Relaxed structures: YGaO3

In YGaO3, one O atom in 24 (4-fold site) was replaced by P, S or Se. All runs used one cell of 40 atoms, in which the atoms and the lattice relaxed.

P substituting for O (4-fold site) in YGaO3 (Pnma), 1 in 24, spin-polarized, relaxed in HSE06:
40
Lattice="-5.6325 0 -5.3878 5.5049 0 -5.2525 0.0638 -7.696 5.3201" pbc="T T T"
Y -0.479 -1.923 -7.877
O 0.991 -3.419 -6.948
O 1.003 -0.536 -6.905
O -1.679 -3.243 -6.39
O -1.806 -0.389 -6.39
O 3.889 -0.605 -6.322
O -0.254 -5.772 -5.785
Y -3.228 -1.92 -5.472
Y 2.341 -1.928 -5.405
Ga -0.094 -3.779 -5.345
O 0.163 -1.895 -4.719
O 1.598 -4.213 -4.335
O -1.128 -7.313 -3.667
O -1.128 -4.231 -3.667
O -2.614 -1.958 -3.303
O 2.955 -1.89 -3.235
Y 0.292 -5.772 -2.882
Ga -2.916 -0.173 -2.803
Ga 2.652 -3.675 -2.735
Ga -2.867 -3.814 -2.639
Y -0.416 -1.925 -2.557
Ga 2.702 -0.034 -2.571
O -3.024 -5.772 -2.186
P 2.826 -5.772 -1.954
O 1.067 -3.312 -1.585
O 1.055 -0.429 -1.628
O -1.742 -3.459 -1.07
O -0.192 -5.772 -0.683
Ga 0.026 -7.681 -0.012
Y -2.39 -5.772 0.038
Ga 0.026 -3.863 -0.012
Ga -0.03 -0.069 -0.025
Y 3.241 -5.772 0.583
O 0.227 -1.953 0.601
O -3.907 -7.331 0.917
O 1.695 -7.277 1.103
O 1.695 -4.267 1.103
O -1.059 -7.254 1.53
O -1.059 -4.29 1.53
Y 0.352 -5.772 2.617

P substituting for O (4-fold site) in YGaO3 (Pnma), 1 in 24, spin-polarized, relaxed in PBEsol:
40
Lattice="-5.6338 0 -5.3703 5.5162 0 -5.246 0.0588 -7.6773 5.3081" pbc="T T T"
Y -0.486 -1.914 -7.857
O 0.988 -3.405 -6.943
O 1.006 -0.535 -6.897
O -1.688 -3.236 -6.368
O -1.806 -0.389 -6.361
O 3.887 -0.603 -6.306
O -0.246 -5.758 -5.772
Y -3.24 -1.913 -5.463
Y 2.335 -1.925 -5.4
Ga -0.093 -3.769 -5.331
O 0.166 -1.888 -4.699
O 1.605 -4.207 -4.339
O -1.116 -7.294 -3.642
O -1.116 -4.222 -3.642
O -2.611 -1.958 -3.305
O 2.964 -1.881 -3.243
Y 0.325 -5.758 -2.879
Ga -2.919 -0.172 -2.792
Ga 2.656 -3.666 -2.73
Ga -2.869 -3.81 -2.629
Ga 2.706 -0.029 -2.567
Y -0.427 -1.925 -2.549
O -3.032 -5.758 -2.161
P 2.867 -5.758 -1.965
O 1.065 -3.303 -1.589
O 1.047 -0.434 -1.635
O -1.747 -3.449 -1.053
O -0.193 -5.758 -0.691
Ga 0.027 -7.657 -0.014
Ga 0.027 -3.859 -0.014
Ga -0.034 -0.07 -0.023
Y -2.384 -5.758 0.051
Y 3.255 -5.758 0.574
O 0.225 -1.95 0.609
O -3.911 -7.309 0.906
O 1.701 -7.253 1.09
O 1.701 -4.263 1.09
O -1.055 -7.234 1.537
O -1.055 -4.282 1.537
Y 0.356 -5.758 2.612

P substituting for O (4-fold site) in YGaO3 (Pnma), 1 in 24, spin-polarized, relaxed in r2SCAN:
40
Lattice="-5.6432 0 -5.3947 5.5178 0 -5.2619 0.0627 -7.6903 5.3283" pbc="T T T"
Y -0.481 -1.925 -7.894
O 0.995 -3.426 -6.962
O 1.004 -0.528 -6.92
O -1.68 -3.25 -6.393
O -1.809 -0.381 -6.397
O 3.901 -0.595 -6.326
O -0.242 -5.768 -5.785
Y -3.234 -1.922 -5.478
Ga -0.09 -3.776 -5.351
Y 2.347 -1.923 -5.412
O 0.157 -1.893 -4.734
O 1.602 -4.203 -4.345
O -1.127 -7.318 -3.668
O -1.127 -4.218 -3.668
O -2.627 -1.956 -3.299
O 2.954 -1.889 -3.233
Y 0.295 -5.768 -2.878
Ga -2.924 -0.168 -2.806
Ga 2.656 -3.677 -2.74
Ga -2.871 -3.811 -2.643
Y -0.418 -1.92 -2.566
Ga 2.709 -0.034 -2.577
O -3.024 -5.768 -2.197
P 2.835 -5.768 -1.963
O 1.066 -3.317 -1.592
O 1.058 -0.419 -1.634
O -1.746 -3.464 -1.068
O -0.188 -5.768 -0.672
Ga 0.025 -7.676 -0.013
Y -2.398 -5.768 0.033
Ga 0.025 -3.86 -0.013
Ga -0.027 -0.069 -0.023
Y 3.252 -5.768 0.576
O 0.22 -1.952 0.594
O -3.916 -7.333 0.917
O 1.7 -7.281 1.096
O 1.7 -4.254 1.096
O -1.059 -7.261 1.537
O -1.059 -4.274 1.537
Y 0.352 -5.768 2.625

S substituting for O (4-fold site) in YGaO3 (Pnma), 1 in 24, relaxed in HSE06:
40
Lattice="-5.5526 0 -5.3351 5.4915 0 -5.2706 0.0305 -7.7328 5.3028" pbc="T T T"
Y -0.403 -1.922 -7.862
O 1.039 -3.432 -6.91
O 1.061 -0.515 -6.893
O -1.645 -3.293 -6.4
O 3.877 -0.573 -6.367
O -1.729 -0.405 -6.376
O -0.201 -5.8 -5.766
Y -3.155 -1.924 -5.442
Y 2.367 -1.943 -5.41
Ga -0.046 -3.824 -5.317
Ga -0.014 0 -5.315
O 0.184 -1.934 -4.727
O 1.634 -4.251 -4.281
O -1.11 -7.332 -3.668
O -1.11 -4.268 -3.668
O -2.579 -1.986 -3.274
O 2.943 -1.881 -3.242
Y 0.287 -5.8 -2.797
Ga -2.807 -0.182 -2.751
Ga 2.715 -3.684 -2.718
Ga -2.832 -3.846 -2.625
Y -0.373 -1.944 -2.559
Ga 2.691 -0.02 -2.593
O -3 -5.8 -2.158
S 2.777 -5.8 -1.986
O 1.091 -3.351 -1.59
O 1.069 -0.435 -1.608
O -1.698 -3.462 -1.073
O -0.218 -5.8 -0.623
Ga 0.016 -3.866 -0.013
Ga -0.015 -0.042 -0.014
Y -2.403 -5.8 0.066
Y 3.173 -5.8 0.505
O 0.214 -1.932 0.576
O -3.858 -7.348 0.99
O 1.662 -7.314 1.08
O 1.662 -4.285 1.08
O -1.065 -7.345 1.533
O -1.065 -4.255 1.533
Y 0.257 -5.8 2.609

S substituting for O (4-fold site) in YGaO3 (Pnma), 1 in 24, relaxed in PBEsol:
40
Lattice="-5.5531 0 -5.3251 5.4924 0 -5.261 0.0303 -7.7193 5.293" pbc="T T T"
Y -0.414 -1.914 -7.842
O 1.031 -3.414 -6.906
O 1.058 -0.52 -6.89
O -1.655 -3.28 -6.38
O -1.732 -0.413 -6.354
O 3.867 -0.58 -6.348
O -0.2 -5.789 -5.761
Y -3.168 -1.92 -5.439
Y 2.355 -1.94 -5.407
Ga -0.049 -3.818 -5.306
O 0.185 -1.928 -4.704
O 1.636 -4.251 -4.282
O -1.099 -7.314 -3.646
O -1.099 -4.265 -3.646
O -2.575 -1.985 -3.285
O 2.948 -1.874 -3.253
Y 0.306 -5.789 -2.795
Ga 2.716 -3.678 -2.717
Ga -2.807 -0.181 -2.749
Ga -2.832 -3.844 -2.619
Ga 2.691 -0.016 -2.587
Y -0.384 -1.946 -2.549
O -3.007 -5.789 -2.132
S 2.791 -5.789 -1.983
O 1.088 -3.339 -1.597
O 1.061 -0.446 -1.613
O -1.702 -3.446 -1.061
O -0.225 -5.789 -0.637
Ga 0.018 -7.718 -0.016
Ga 0.018 -3.861 -0.016
Ga -0.019 -0.042 -0.013
Y -2.394 -5.789 0.077
Y 3.186 -5.789 0.506
O 0.215 -1.932 0.589
O -3.856 -7.328 0.979
O 1.661 -7.29 1.075
O 1.661 -4.288 1.075
O -1.06 -7.324 1.531
O -1.06 -4.255 1.531
Y 0.265 -5.789 2.599

S substituting for O (4-fold site) in YGaO3 (Pnma), 1 in 24, relaxed in r2SCAN:
40
Lattice="-5.5606 0 -5.3409 5.5005 0 -5.2774 0.03 -7.7336 5.3091" pbc="T T T"
Y -0.403 -1.921 -7.875
O 1.04 -3.438 -6.92
O 1.064 -0.514 -6.905
O -1.647 -3.296 -6.404
O 3.884 -0.571 -6.372
O -1.727 -0.401 -6.382
O -0.193 -5.8 -5.766
Y -3.159 -1.923 -5.447
Y 2.371 -1.943 -5.415
Ga -0.046 -3.825 -5.322
Ga -0.013 0 -5.325
O 0.179 -1.932 -4.741
O 1.635 -4.243 -4.285
O -1.111 -7.34 -3.669
O -1.111 -4.26 -3.669
O -2.59 -1.986 -3.27
O 2.94 -1.881 -3.239
Y 0.289 -5.8 -2.798
Ga -2.81 -0.18 -2.751
Ga 2.72 -3.687 -2.719
Ga -2.834 -3.847 -2.628
Y -0.372 -1.946 -2.566
Ga 2.696 -0.019 -2.596
O -2.998 -5.8 -2.165
S 2.783 -5.8 -1.995
O 1.094 -3.353 -1.596
O 1.07 -0.429 -1.61
O -1.697 -3.466 -1.073
O -0.22 -5.8 -0.619
Ga 0.017 -3.867 -0.015
Ga -0.016 -0.042 -0.013
Y -2.409 -5.8 0.066
Y 3.178 -5.8 0.502
O 0.209 -1.934 0.568
O -3.865 -7.357 0.992
O 1.661 -7.321 1.082
O 1.661 -4.279 1.082
O -1.067 -7.356 1.531
O -1.067 -4.245 1.531
Y 0.259 -5.8 2.61

Se substituting for O (4-fold site) in YGaO3 (Pnma), 1 in 24, relaxed in HSE06:
40
Lattice="-5.5747 0 -5.3709 5.4898 0 -5.281 0.0425 -7.7692 5.3259" pbc="T T T"
Y -0.424 -1.934 -7.896
O 1.019 -3.452 -6.937
O 1.048 -0.544 -6.919
O -1.65 -3.278 -6.434
O 3.883 -0.607 -6.389
O -1.755 -0.404 -6.41
O -0.2 -5.827 -5.761
Y -3.175 -1.934 -5.482
Y 2.357 -1.95 -5.437
Ga -0.065 -3.832 -5.341
Ga -0.02 -0.001 -5.344
O 0.179 -1.942 -4.738
O 1.626 -4.262 -4.305
O -1.113 -7.384 -3.671
O -1.113 -4.27 -3.671
O -2.588 -2.005 -3.309
O 2.945 -1.88 -3.265
Y 0.267 -5.827 -2.831
Ga 2.691 -3.666 -2.758
Ga -2.841 -0.218 -2.803
Ga -2.852 -3.852 -2.632
Y -0.381 -1.951 -2.57
Ga 2.68 -0.033 -2.587
O -3.005 -5.827 -2.188
Se 2.816 -5.827 -1.944
O 1.091 -3.341 -1.593
O 1.062 -0.433 -1.612
O -1.713 -3.481 -1.084
O -0.228 -5.827 -0.653
Y -2.402 -5.827 0.048
Ga 0.023 -3.883 -0.018
Ga -0.023 -0.052 -0.015
Y 3.188 -5.827 0.617
O 0.222 -1.943 0.588
O -3.864 -7.392 0.976
O 1.663 -7.35 1.102
O 1.663 -4.304 1.102
O -1.06 -7.385 1.512
O -1.06 -4.269 1.512
Y 0.258 -5.827 2.621

Se substituting for O (4-fold site) in YGaO3 (Pnma), 1 in 24, relaxed in r2SCAN:
40
Lattice="-5.5872 0 -5.3728 5.5025 0 -5.2833 0.0424 -7.772 5.3281" pbc="T T T"
Y -0.424 -1.932 -7.905
O 1.023 -3.456 -6.943
O 1.051 -0.545 -6.922
O -1.651 -3.28 -6.433
O 3.894 -0.606 -6.388
O -1.754 -0.402 -6.412
O -0.194 -5.829 -5.753
Y -3.181 -1.934 -5.482
Y 2.364 -1.952 -5.437
Ga -0.064 -3.834 -5.344
Ga -0.021 -0.001 -5.347
O 0.176 -1.94 -4.754
O 1.628 -4.256 -4.306
O -1.115 -7.392 -3.672
O -1.115 -4.266 -3.672
O -2.602 -2.007 -3.3
O 2.943 -1.879 -3.255
Y 0.269 -5.829 -2.828
Ga 2.698 -3.669 -2.757
Ga -2.847 -0.217 -2.802
Ga -2.856 -3.855 -2.633
Y -0.382 -1.954 -2.577
Ga 2.689 -0.031 -2.588
O -3.008 -5.829 -2.195
Se 2.824 -5.829 -1.95
O 1.093 -3.341 -1.594
O 1.065 -0.43 -1.615
O -1.712 -3.484 -1.084
O -0.228 -5.829 -0.642
Y -2.41 -5.829 0.047
Ga 0.021 -3.885 -0.019
Ga -0.021 -0.052 -0.016
Y 3.197 -5.829 0.611
O 0.218 -1.946 0.574
O -3.875 -7.402 0.977
O 1.664 -7.357 1.102
O 1.664 -4.301 1.102
O -1.064 -7.393 1.514
O -1.064 -4.265 1.514
Y 0.261 -5.829 2.622
